Relaxed point defects in WSSe (P63mc)

Each is one defect in a periodic cell, named by the atoms that it adds and removes. Nearby atoms may have rearranged, and its site needn't be the most stable one. Unless it was free, the lattice is the bulk crystal's, which may come from another functional.

W in place of one S atom (S17Se18W19, charge -4), relaxed in r2SCAN+rVV10:
54
Lattice="9.7003 0 0 4.8501 8.4007 0 0 0 12.7922" pbc="T T T"
W 1.625 0.947 0.441
S 4.874 0.9 1.523
S 8.059 0.897 1.528
S 3.221 3.765 1.525
S 9.711 3.765 1.535
S 4.813 6.518 1.531
S 8.115 6.524 1.536
S 11.314 6.527 1.528
S 6.454 3.719 1.553
W 3.173 1.825 2.916
W 9.74 1.831 2.927
W 6.459 7.51 2.935
W 6.462 1.854 3.088
W 4.844 4.654 3.088
W 8.069 4.653 3.076
W 11.312 4.687 3.065
W 9.719 7.444 3.064
W 12.91 7.445 3.067
Se 1.617 0.931 4.62
Se 4.807 0.938 4.722
Se 8.129 0.942 4.723
Se 3.219 3.685 4.724
Se 9.708 3.687 4.718
Se 4.884 6.557 4.724
Se 8.051 6.557 4.717
Se 6.466 3.725 4.782
Se 11.319 6.531 4.792
S 6.473 1.858 8.186
S 4.842 4.684 8.188
S 8.101 4.682 8.188
S 11.32 4.674 8.162
S 9.705 7.472 8.164
S 12.932 7.47 8.151
S 3.154 1.827 8.294
S 9.786 1.833 8.293
S 6.477 7.564 8.295
W 4.841 0.894 9.7
W 8.114 0.885 9.703
W 6.48 3.744 9.703
W 3.191 3.755 9.7
W 9.753 3.755 9.705
W 11.323 6.538 9.698
W 4.821 6.593 9.704
W 8.124 6.578 9.706
W 1.623 0.943 9.957
Se 6.473 1.856 11.368
Se 4.845 4.682 11.367
Se 8.088 4.674 11.378
Se 11.32 4.675 11.419
Se 9.709 7.468 11.418
Se 12.924 7.464 11.419
Se 3.308 1.908 11.702
Se 9.632 1.888 11.693
Se 6.454 7.404 11.701

W in place of one S atom (S17Se18W19, charge +1, atomic moments summing to 0.9 μB), loosely relaxed in r2SCAN+rVV10:
54
Lattice="9.7003 0 0 4.8501 8.4007 0 0 0 12.7922" pbc="T T T"
W 1.635 0.919 1.321
S 4.846 0.908 1.613
S 8.096 0.921 1.605
S 3.206 3.738 1.613
S 6.473 3.735 1.598
S 9.742 3.732 1.6
S 4.847 6.549 1.603
S 11.325 6.532 1.603
S 8.105 6.563 1.598
W 3.175 1.835 3.119
W 6.469 1.861 3.133
W 9.752 1.858 3.118
W 4.85 4.665 3.13
W 8.086 4.663 3.12
W 11.318 4.687 3.145
W 6.485 7.5 3.124
W 9.727 7.45 3.141
W 12.918 7.455 3.133
Se 4.868 0.924 4.826
Se 8.094 0.925 4.821
Se 3.24 3.748 4.834
Se 6.478 3.738 4.819
Se 9.705 3.746 4.839
Se 4.846 6.542 4.824
Se 8.108 6.529 4.835
Se 1.625 0.937 4.878
Se 11.327 6.534 4.861
S 3.231 1.867 8.104
S 6.458 1.862 8.105
S 9.687 1.868 8.102
S 4.838 4.666 8.105
S 8.079 4.667 8.104
S 11.311 4.667 8.101
S 6.459 7.457 8.101
S 9.694 7.467 8.102
S 12.927 7.467 8.101
W 1.612 0.934 9.611
W 4.847 0.931 9.636
W 8.079 0.932 9.633
W 3.226 3.738 9.635
W 6.464 3.735 9.63
W 9.702 3.74 9.631
W 4.843 6.537 9.633
W 8.086 6.539 9.632
W 11.316 6.538 9.629
Se 3.21 1.854 11.332
Se 6.459 1.865 11.329
Se 9.704 1.859 11.327
Se 4.843 4.664 11.328
Se 8.077 4.664 11.327
Se 11.309 4.67 11.329
Se 6.459 7.477 11.327
Se 9.698 7.462 11.33
Se 12.924 7.464 11.329

W in place of one S atom (S17Se18W19, charge -1, atomic moments summing to 2.6 μB), relaxed in r2SCAN+rVV10:
54
Lattice="9.7003 0 0 4.8501 8.4007 0 0 0 12.7922" pbc="T T T"
W 1.597 0.89 1.202
S 4.84 0.917 1.591
S 8.097 0.919 1.592
S 3.219 3.729 1.592
S 6.471 3.734 1.599
S 9.721 3.725 1.595
S 11.315 6.531 1.597
S 4.851 6.555 1.596
S 8.085 6.558 1.6
W 3.191 1.838 3.089
W 6.461 1.86 3.126
W 9.72 1.854 3.098
W 4.847 4.659 3.127
W 8.083 4.661 3.125
W 11.315 4.671 3.124
W 6.47 7.467 3.119
W 9.707 7.455 3.126
W 12.919 7.453 3.122
Se 1.615 0.93 4.807
Se 4.848 0.933 4.818
Se 8.084 0.928 4.817
Se 3.234 3.727 4.818
Se 6.47 3.731 4.818
Se 9.705 3.733 4.823
Se 4.84 6.527 4.825
Se 8.097 6.526 4.831
Se 11.318 6.53 4.832
S 3.243 1.874 8.111
S 6.466 1.867 8.119
S 9.692 1.875 8.111
S 4.847 4.673 8.119
S 8.089 4.673 8.12
S 11.318 4.672 8.118
S 6.468 7.461 8.112
S 9.703 7.47 8.119
S 12.935 7.475 8.119
W 1.621 0.94 9.618
W 4.853 0.938 9.649
W 8.089 0.94 9.65
W 3.233 3.74 9.648
W 6.471 3.74 9.644
W 9.711 3.74 9.648
W 4.851 6.546 9.648
W 8.092 6.547 9.649
W 11.325 6.542 9.649
Se 6.466 1.872 11.347
Se 4.851 4.67 11.344
Se 8.083 4.669 11.345
Se 3.211 1.855 11.354
Se 9.723 1.854 11.355
Se 11.319 4.672 11.351
Se 6.466 7.498 11.351
Se 9.705 7.47 11.35
Se 12.933 7.471 11.353

W in place of one S atom (S17Se18W19, charge -3, atomic moments summing to 0.9 μB), loosely relaxed in r2SCAN+rVV10:
54
Lattice="9.7003 0 0 4.8501 8.4007 0 0 0 12.7922" pbc="T T T"
W 1.639 0.967 0.536
S 4.861 0.9 1.519
S 8.057 0.895 1.526
S 3.205 3.745 1.522
S 6.453 3.717 1.547
S 9.712 3.744 1.531
S 4.81 6.519 1.523
S 8.102 6.525 1.53
S 11.304 6.523 1.529
W 3.176 1.82 2.94
W 9.733 1.822 2.941
W 6.45 7.51 2.936
W 6.456 1.852 3.079
W 4.838 4.647 3.072
W 8.066 4.647 3.065
W 11.305 4.677 3.062
W 9.708 7.445 3.058
W 12.904 7.442 3.061
Se 1.611 0.923 4.636
Se 4.81 0.931 4.727
Se 8.117 0.935 4.725
Se 3.216 3.687 4.726
Se 9.701 3.686 4.72
Se 4.873 6.547 4.717
Se 8.045 6.55 4.711
Se 6.46 3.724 4.77
Se 11.312 6.527 4.783
S 6.476 1.859 8.19
S 4.844 4.683 8.192
S 8.114 4.692 8.208
S 11.321 4.669 8.178
S 9.696 7.481 8.183
S 12.932 7.471 8.157
S 3.178 1.843 8.277
S 9.77 1.847 8.269
S 6.476 7.551 8.277
W 4.854 0.918 9.724
W 8.118 0.896 9.708
W 6.485 3.747 9.708
W 9.75 3.742 9.728
W 3.213 3.757 9.715
W 11.321 6.541 9.701
W 4.829 6.587 9.71
W 8.106 6.584 9.737
W 1.619 0.951 9.906
Se 6.491 1.865 11.381
Se 4.861 4.685 11.383
Se 8.091 4.674 11.397
Se 11.328 4.686 11.425
Se 9.722 7.469 11.427
Se 12.925 7.461 11.419
Se 3.335 1.9 11.622
Se 6.462 7.454 11.637
Se 9.647 1.866 11.656

W in place of one Se atom (S18Se17W19, charge +2), loosely relaxed in r2SCAN+rVV10:
54
Lattice="9.7003 0 0 4.8501 8.4007 0 0 0 12.7922" pbc="T T T"
S 1.632 0.947 1.635
S 4.898 0.913 1.75
S 8.095 0.927 1.776
S 3.241 3.795 1.752
S 6.494 3.758 1.78
S 9.72 3.77 1.781
S 8.106 6.549 1.792
S 4.861 6.562 1.789
S 11.336 6.55 1.759
W 3.201 1.854 3.221
W 9.79 1.84 3.284
W 6.477 1.881 3.289
W 4.864 4.676 3.297
W 8.095 4.677 3.316
W 11.326 4.706 3.287
W 9.732 7.459 3.29
W 12.93 7.467 3.3
W 6.486 7.58 3.311
Se 4.84 0.932 4.984
Se 8.12 0.941 4.992
W 1.726 1.06 5.045
Se 3.218 3.73 4.992
Se 6.48 3.744 5.008
Se 9.757 3.726 5.019
Se 4.87 6.574 5.002
Se 8.104 6.586 5.02
Se 11.339 6.552 5.015
S 3.179 1.834 7.993
S 9.7 1.84 8.005
S 6.447 1.851 8.005
S 4.829 4.654 8.004
S 8.066 4.655 8.008
S 11.296 4.658 8.007
S 6.446 7.472 8.005
S 9.682 7.451 8.007
S 12.914 7.453 8.008
W 4.83 0.922 9.522
W 8.069 0.923 9.527
W 3.213 3.721 9.521
W 6.45 3.724 9.526
W 9.689 3.723 9.528
W 4.834 6.526 9.528
W 8.069 6.528 9.53
W 11.304 6.527 9.531
W 1.596 0.92 9.557
Se 3.219 1.857 11.229
Se 6.443 1.852 11.223
Se 9.67 1.858 11.236
Se 4.826 4.651 11.223
Se 8.064 4.652 11.225
Se 11.299 4.652 11.228
Se 6.445 7.443 11.237
Se 9.68 7.456 11.229
Se 12.916 7.455 11.231

W in place of one Se atom (S18Se17W19, charge -2), loosely relaxed in r2SCAN+rVV10:
54
Lattice="9.7003 0 0 4.8501 8.4007 0 0 0 12.7922" pbc="T T T"
S 4.981 0.891 1.696
S 1.709 0.977 1.706
S 3.277 3.834 1.702
S 11.412 6.57 1.72
S 8.187 0.975 1.812
S 9.736 3.73 1.777
S 6.527 3.751 1.754
S 4.957 6.59 1.817
S 8.103 6.556 1.788
W 3.337 1.899 3.153
W 6.491 1.901 3.285
W 9.883 1.882 3.328
W 4.909 4.646 3.279
W 8.111 4.67 3.3
W 11.326 4.719 3.263
W 9.769 7.425 3.265
W 12.981 7.483 3.296
W 6.586 7.617 3.347
Se 4.805 0.863 5.003
Se 8.178 0.969 4.977
Se 3.165 3.705 4.999
Se 6.496 3.74 5.016
Se 9.788 3.709 5.001
Se 4.936 6.582 4.974
Se 8.123 6.59 5.005
Se 11.377 6.551 4.997
W 2.345 1.325 5.398
S 3.084 1.773 7.902
S 6.4 1.848 8.009
S 9.623 1.841 7.997
S 4.764 4.641 7.982
S 8.001 4.644 8.007
S 11.237 4.646 8.012
S 9.619 7.437 7.99
S 12.864 7.435 8.006
S 6.387 7.451 7.983
W 1.524 0.905 9.539
W 4.755 0.902 9.498
W 8.024 0.898 9.529
W 3.16 3.691 9.511
W 6.362 3.732 9.527
W 9.619 3.705 9.528
W 4.773 6.498 9.532
W 8.002 6.525 9.525
W 11.238 6.53 9.533
Se 3.153 1.825 11.216
Se 6.379 1.841 11.222
Se 9.614 1.849 11.242
Se 4.747 4.636 11.244
Se 7.994 4.646 11.229
Se 11.245 4.64 11.219
Se 6.387 7.441 11.245
Se 12.857 7.428 11.249
Se 9.611 7.456 11.231

W in place of one Se atom (S18Se17W19, charge +1, atomic moments summing to 0.9 μB), loosely relaxed in r2SCAN+rVV10:
54
Lattice="9.7003 0 0 4.8501 8.4007 0 0 0 12.7922" pbc="T T T"
S 1.633 0.948 1.631
S 4.891 0.933 1.74
S 8.093 0.929 1.744
S 3.25 3.78 1.745
S 9.719 3.778 1.748
S 11.335 6.55 1.729
S 6.496 3.755 1.76
S 4.869 6.556 1.766
S 8.096 6.551 1.764
W 3.178 1.839 3.231
W 9.771 1.855 3.237
W 6.484 1.877 3.271
W 4.87 4.678 3.273
W 8.097 4.68 3.293
W 11.334 4.703 3.266
W 9.731 7.466 3.268
W 12.936 7.465 3.273
W 6.488 7.579 3.279
Se 4.829 0.928 4.959
Se 8.134 0.935 4.97
Se 3.224 3.733 4.964
Se 6.484 3.746 4.985
Se 9.764 3.716 4.991
Se 4.876 6.582 4.973
Se 8.099 6.604 4.989
Se 11.338 6.552 4.982
W 1.65 1.07 5.104
S 3.184 1.836 8.016
S 9.701 1.839 8.026
S 6.449 1.852 8.024
S 4.832 4.653 8.024
S 8.067 4.653 8.026
S 11.299 4.656 8.025
S 6.449 7.468 8.027
S 9.683 7.451 8.025
S 12.917 7.452 8.026
W 4.832 0.921 9.542
W 8.071 0.922 9.547
W 3.216 3.721 9.543
W 6.452 3.723 9.548
W 9.691 3.723 9.549
W 4.836 6.524 9.549
W 11.306 6.526 9.55
W 1.599 0.918 9.577
W 8.072 6.525 9.551
Se 6.445 1.85 11.244
Se 4.829 4.649 11.246
Se 8.066 4.651 11.248
Se 11.301 4.651 11.248
Se 9.683 7.455 11.249
Se 3.222 1.856 11.251
Se 9.673 1.857 11.256
Se 6.449 7.441 11.259
Se 12.918 7.453 11.251

W in place of one Se atom (S18Se17W19, charge -1, atomic moments summing to 0.8 μB), loosely relaxed in r2SCAN+rVV10:
54
Lattice="9.7003 0 0 4.8501 8.4007 0 0 0 12.7922" pbc="T T T"
S 4.977 0.909 1.704
S 1.707 0.974 1.701
S 3.288 3.832 1.707
S 11.408 6.571 1.726
S 8.192 0.98 1.812
S 9.737 3.732 1.779
S 6.531 3.758 1.753
S 4.958 6.59 1.819
S 8.108 6.555 1.783
W 3.312 1.895 3.166
W 6.499 1.916 3.282
W 9.89 1.879 3.33
W 4.92 4.646 3.282
W 8.115 4.675 3.301
W 11.331 4.711 3.261
W 9.759 7.434 3.262
W 12.979 7.485 3.295
W 6.589 7.615 3.342
Se 4.812 0.873 4.997
Se 8.179 0.969 4.973
Se 3.17 3.708 5.002
Se 6.503 3.744 5.017
Se 9.79 3.717 4.998
Se 4.937 6.584 4.972
Se 8.131 6.6 5.003
Se 11.375 6.552 4.982
W 2.316 1.322 5.402
S 3.079 1.789 7.922
S 6.389 1.842 8
S 9.621 1.837 7.999
S 4.773 4.637 7.996
S 8.005 4.641 8.008
S 11.229 4.643 7.999
S 6.385 7.445 7.994
S 9.62 7.431 7.995
S 12.858 7.441 8.009
W 1.516 0.896 9.543
W 4.763 0.901 9.502
W 8.005 0.913 9.532
W 3.147 3.701 9.501
W 6.384 3.709 9.528
W 9.625 3.704 9.531
W 4.776 6.503 9.531
W 8.004 6.517 9.529
W 11.241 6.512 9.531
Se 3.149 1.835 11.203
Se 6.37 1.835 11.224
Se 9.608 1.842 11.245
Se 4.756 4.627 11.225
Se 7.999 4.64 11.232
Se 11.244 4.635 11.223
Se 6.383 7.43 11.243
Se 9.619 7.447 11.225
Se 12.853 7.436 11.237

One Se vacancy (S38Se37W38, charge -2), relaxed in r2SCAN+rVV10:
113
Lattice="-11.317 -8.4007 0 -12.9337 5.6005 0 -6.4668 0 -12.7922" pbc="T T T"
S -16.192 -7.481 -11.303
S -24.223 -4.667 -11.154
S -17.794 -4.62 -11.21
S -16.155 -1.844 -11.153
S -8.048 0.959 -11.169
S -19.36 3.741 -11.167
S -16.132 3.704 -11.209
S -21.003 -4.657 -11.141
S -14.552 -4.718 -11.136
S -22.642 -1.852 -11.129
S -12.928 -1.879 -11.133
S -9.681 -1.863 -11.136
S -25.915 -1.842 -11.134
S -19.405 -1.849 -11.134
S -24.259 0.929 -11.122
S -21.013 0.944 -11.132
S -17.771 0.942 -11.143
S -14.528 0.937 -11.142
S -11.292 0.931 -11.14
W -17.664 -6.456 -9.733
W -25.873 -3.756 -9.65
W -16.188 -3.73 -9.651
W -17.66 4.733 -9.734
W -14.744 -6.636 -9.63
W -12.95 -3.75 -9.61
W -22.621 -3.726 -9.614
W -19.38 -3.728 -9.621
W -24.277 -0.938 -9.606
W -21.018 -0.919 -9.599
W -17.774 -0.923 -9.617
W -14.538 -0.925 -9.613
W -11.303 -0.937 -9.61
W -8.032 -0.908 -9.646
W -22.63 1.873 -9.603
W -19.38 1.887 -9.626
W -16.149 1.884 -9.625
W -12.909 1.87 -9.614
W -9.664 1.875 -9.628
Se -7.928 0.98 -7.986
Se -19.281 3.839 -7.984
Se -14.628 -4.754 -7.94
Se -20.992 -4.669 -7.924
Se -17.724 -4.711 -7.93
Se -11.334 -4.674 -7.911
Se -25.989 -1.889 -7.943
Se -22.65 -1.862 -7.91
Se -19.386 -1.867 -7.916
Se -16.16 -1.877 -7.932
Se -12.932 -1.879 -7.913
Se -9.65 -1.839 -7.931
Se -11.275 0.936 -7.922
Se -20.997 0.964 -7.909
Se -17.771 0.954 -7.927
Se -14.538 0.951 -7.917
Se -12.935 3.747 -7.93
Se -16.174 3.805 -7.934
S -17.777 -6.533 -4.736
S -14.553 -6.534 -4.732
S -11.319 -6.533 -4.737
S -22.632 -3.733 -4.738
S -19.395 -3.735 -4.74
S -16.166 -3.733 -4.735
S -12.935 -3.734 -4.737
S -9.699 -3.733 -4.74
S -21.015 -0.932 -4.739
S -17.781 -0.932 -4.736
S -14.551 -0.933 -4.736
S -11.316 -0.933 -4.739
S -8.079 -0.931 -4.738
S -4.848 -0.926 -4.734
S -19.397 1.871 -4.737
S -16.167 1.87 -4.736
S -12.933 1.867 -4.737
S -9.694 1.868 -4.74
S -14.551 4.669 -4.736
W -12.934 -7.467 -3.207
W -21.011 -4.665 -3.211
W -17.782 -4.666 -3.206
W -14.551 -4.665 -3.206
W -11.315 -4.664 -3.209
W -8.081 -4.664 -3.211
W -22.632 -1.864 -3.211
W -19.398 -1.869 -3.21
W -16.166 -1.867 -3.206
W -12.933 -1.866 -3.21
W -9.698 -1.866 -3.211
W -6.464 -1.864 -3.207
W -17.783 0.934 -3.208
W -14.55 0.935 -3.208
W -11.313 0.934 -3.212
W -8.079 0.936 -3.209
W -4.849 0.936 -3.201
W -16.166 3.736 -3.206
W -12.933 3.734 -3.211
Se -14.546 -6.531 -1.503
Se -11.315 -6.53 -1.511
Se -22.631 -3.733 -1.513
Se -19.398 -3.731 -1.506
Se -16.167 -3.732 -1.503
Se -12.932 -3.731 -1.507
Se -9.696 -3.731 -1.509
Se -6.468 -3.732 -1.507
Se -21.016 -0.931 -1.511
Se -17.785 -0.934 -1.505
Se -14.549 -0.931 -1.508
Se -11.315 -0.931 -1.511
Se -8.081 -0.933 -1.508
Se -4.848 -0.933 -1.504
Se -16.167 1.868 -1.507
Se -12.93 1.868 -1.511
Se -9.697 1.868 -1.509
Se -6.467 1.87 -1.504
Se -14.546 4.668 -1.506

One S vacancy (S37Se38W38, charge -2), relaxed in r2SCAN+rVV10:
113
Lattice="-11.317 -8.4007 0 -12.9337 5.6005 0 -6.4668 0 -12.7922" pbc="T T T"
S -21.001 -4.67 -11.182
S -17.718 -4.684 -11.176
S -14.616 -4.68 -11.181
S -24.272 -4.646 -11.166
S -22.658 -1.859 -11.185
S -19.396 -1.864 -11.178
S -16.169 -1.854 -11.162
S -12.939 -1.86 -11.175
S -9.674 -1.843 -11.164
S -24.268 0.94 -11.178
S -11.293 0.943 -11.18
S -21.016 0.956 -11.175
S -17.784 0.952 -11.155
S -14.551 0.96 -11.167
S -26.004 -1.839 -11.123
S -7.948 0.954 -11.122
S -19.341 3.796 -11.142
S -16.23 3.796 -11.132
W -22.632 -3.724 -9.659
W -19.385 -3.735 -9.652
W -24.278 -0.924 -9.653
W -21.027 -0.929 -9.66
W -11.311 -0.923 -9.653
W -22.641 1.878 -9.651
W -9.671 1.872 -9.651
W -17.618 -6.49 -9.603
W -14.714 -6.472 -9.598
W -25.906 -3.737 -9.626
W -16.163 -3.712 -9.618
W -12.955 -3.732 -9.649
W -17.786 -0.925 -9.641
W -14.552 -0.917 -9.645
W -8.04 -0.939 -9.622
W -19.401 1.882 -9.631
W -16.168 1.884 -9.625
W -12.921 1.88 -9.649
W -17.792 4.676 -9.518
Se -21.01 -4.666 -7.966
Se -11.328 -4.666 -7.962
Se -22.654 -1.859 -7.963
Se -19.411 -1.868 -7.957
Se -12.932 -1.86 -7.956
Se -25.912 -1.84 -7.953
Se -21.027 0.931 -7.956
Se -11.294 0.944 -7.956
Se -12.931 3.753 -7.952
Se -17.79 -4.66 -7.922
Se -14.547 -4.657 -7.913
Se -9.696 -1.855 -7.95
Se -16.168 -1.839 -7.932
Se -17.783 0.939 -7.938
Se -14.537 0.946 -7.945
Se -8.035 0.961 -7.95
Se -19.409 3.713 -7.891
Se -16.154 3.72 -7.895
Se -16.166 -7.485 -7.83
S -17.785 -6.531 -4.733
S -14.551 -6.531 -4.732
S -11.322 -6.53 -4.741
S -22.635 -3.734 -4.738
S -19.401 -3.732 -4.736
S -16.169 -3.732 -4.731
S -12.935 -3.731 -4.735
S -9.702 -3.731 -4.741
S -21.017 -0.93 -4.74
S -17.785 -0.931 -4.734
S -14.553 -0.931 -4.733
S -11.317 -0.93 -4.736
S -8.085 -0.93 -4.735
S -4.85 -0.931 -4.73
S -19.401 1.869 -4.735
S -16.168 1.868 -4.734
S -12.934 1.869 -4.735
S -9.7 1.872 -4.735
S -14.55 4.669 -4.734
W -12.932 -7.466 -3.207
W -21.017 -4.661 -3.205
W -17.787 -4.664 -3.203
W -14.551 -4.664 -3.204
W -11.314 -4.664 -3.209
W -8.088 -4.664 -3.209
W -22.636 -1.863 -3.216
W -19.404 -1.866 -3.207
W -16.17 -1.866 -3.204
W -12.934 -1.864 -3.206
W -9.7 -1.868 -3.208
W -6.47 -1.865 -3.205
W -17.786 0.935 -3.206
W -14.55 0.937 -3.205
W -11.317 0.936 -3.207
W -8.086 0.934 -3.206
W -4.851 0.938 -3.205
W -16.166 3.736 -3.203
W -12.934 3.737 -3.205
Se -14.548 -6.531 -1.504
Se -11.312 -6.531 -1.508
Se -22.634 -3.725 -1.506
Se -19.404 -3.73 -1.501
Se -16.168 -3.733 -1.502
Se -12.931 -3.731 -1.506
Se -9.7 -3.732 -1.504
Se -6.471 -3.732 -1.506
Se -21.025 -0.932 -1.51
Se -17.788 -0.932 -1.504
Se -14.551 -0.93 -1.506
Se -11.317 -0.931 -1.506
Se -8.085 -0.933 -1.504
Se -4.852 -0.93 -1.505
Se -16.168 1.87 -1.504
Se -12.932 1.872 -1.505
Se -9.702 1.872 -1.504
Se -6.469 1.869 -1.504
Se -14.548 4.671 -1.501
